Relaxed structures: Fm-3m Rb2O(111) on P21 Te2O5(10-1)

2 cells of Rb2O(111) on 1 of Te2O5(10-1), with [10-1] along [010]; the film is strained by +1.2% and −1.3% in the plane and +0.3% along its normal. The learned potential PET-MAD placed the film on the substrate, for up to three pairs of terminations. DFT then relaxed up to 6 Å on each side of the interface, with the rest of the substrate held and the rest of the film rigid, and the same atoms of each slab alone.

The interface (50 O, 20 Rb and 16 Te atoms), relaxed in r2SCAN+rVV10:
86
Lattice="4.6808 0 0 0 8.3112 0 0 0 53.76" pbc="T T F"
O 3.76 1.357 7.166
O 3.308 6.88 7.678
Te 4.579 5.398 8.274
Te 4.166 0.156 8.42
O 0.825 7.078 8.72
O 1.592 4.603 8.924
O 0.818 1.357 9.246
O 3.154 0.047 10.026
O 3.939 5.278 10.122
O 2.861 2.749 10.218
Te 2.275 4.508 10.779
Te 1.852 1.221 10.859
O 0.983 8.001 11.502
O 0.742 2.595 11.718
O 3.051 1.174 12.411
O 3.36 4.062 12.563
Te 4.176 2.538 13.282
Te 0.009 7.54 13.253
O 0.438 0.985 13.88
O 1.652 6.898 13.874
O 0.71 3.644 14.25
O 3.051 2.309 14.828
O 2.779 4.969 15.197
O 3.993 7.367 15.203
Te 1.836 3.416 15.795
Te 2.35 6.725 15.824
O 0.985 1.897 16.445
O 0.724 4.744 16.693
O 3.064 3.344 17.312
O 3.325 6.191 17.561
Te 0.009 1.363 18.181
Te 4.176 4.672 18.211
O 1.652 0.721 18.803
O 0.438 3.119 18.808
O 0.71 5.778 19.178
O 3.051 4.443 19.756
O 3.993 1.189 20.131
O 2.779 7.102 20.126
Te 1.836 5.549 20.723
Te 2.35 0.547 20.753
O 1.019 4.029 21.433
O 0.689 6.866 21.565
O 3.078 5.522 22.308
O 3.304 0.062 22.483
Te 4.514 3.615 23.118
Te 4.232 6.906 23.16
O 1.446 2.728 23.766
O 0.496 5.297 23.791
O 0.868 8.059 23.854
O 3.263 6.735 24.822
O 3.796 3.477 24.995
O 3.024 0.975 25.239
Te 2.081 2.611 25.576
Te 1.786 7.831 25.696
O 0.849 1.218 26.317
Rb 4.364 5.35 27.213
O 2.421 7.359 27.418
Rb 4.426 0.528 28.669
O 4.448 5.867 30.02
O 2.126 1.638 30.15
Rb 2.104 7.068 30.264
Rb 4.473 3.233 30.581
Rb 4.45 5.943 32.748
Rb 2.118 1.629 32.763
O 4.456 3.077 33.854
O 2.115 7.233 33.854
Rb 4.456 0.307 34.825
Rb 2.115 4.463 34.825
Rb 4.456 3.077 36.766
Rb 2.115 7.233 36.766
O 4.456 0.307 37.736
O 2.115 4.463 37.736
Rb 2.115 1.692 38.706
Rb 4.456 5.848 38.706
Rb 4.456 0.307 40.647
Rb 2.115 4.463 40.647
O 2.115 1.692 41.617
O 4.456 5.848 41.617
Rb 4.457 3.059 42.598
Rb 2.117 7.215 42.598
Rb 2.123 1.645 44.564
Rb 4.463 5.8 44.564
O 4.457 3.04 45.513
O 2.116 7.196 45.513
Rb 4.462 0.225 46.683
Rb 2.121 4.38 46.683

The strained slab of Fm-3m Rb2O(111) alone (10 O and 20 Rb atoms), relaxed in r2SCAN+rVV10:
30
Lattice="4.6808 0 0 0 8.3112 0 0 0 32" pbc="T T F"
Rb 4.422 0.417 7.15
Rb 2.082 4.573 7.15
O 2.079 1.76 8.248
O 4.419 5.916 8.248
Rb 4.42 3.154 9.2
Rb 2.079 7.309 9.2
Rb 2.08 1.738 11.149
Rb 4.42 5.893 11.149
O 4.421 3.11 12.119
O 2.08 7.265 12.119
Rb 4.421 0.339 13.09
Rb 2.08 4.495 13.09
Rb 4.421 3.11 15.031
Rb 2.08 7.265 15.031
O 4.421 0.339 16.001
O 2.08 4.495 16.001
Rb 2.08 1.724 16.971
Rb 4.421 5.88 16.971
Rb 4.421 0.339 18.912
Rb 2.08 4.495 18.912
O 2.08 1.724 19.883
O 4.421 5.88 19.883
Rb 4.423 3.091 20.864
Rb 2.082 7.247 20.864
Rb 2.088 1.677 22.829
Rb 4.428 5.832 22.829
O 4.422 3.072 23.778
O 2.081 7.228 23.778
Rb 4.427 0.257 24.948
Rb 2.086 4.412 24.948
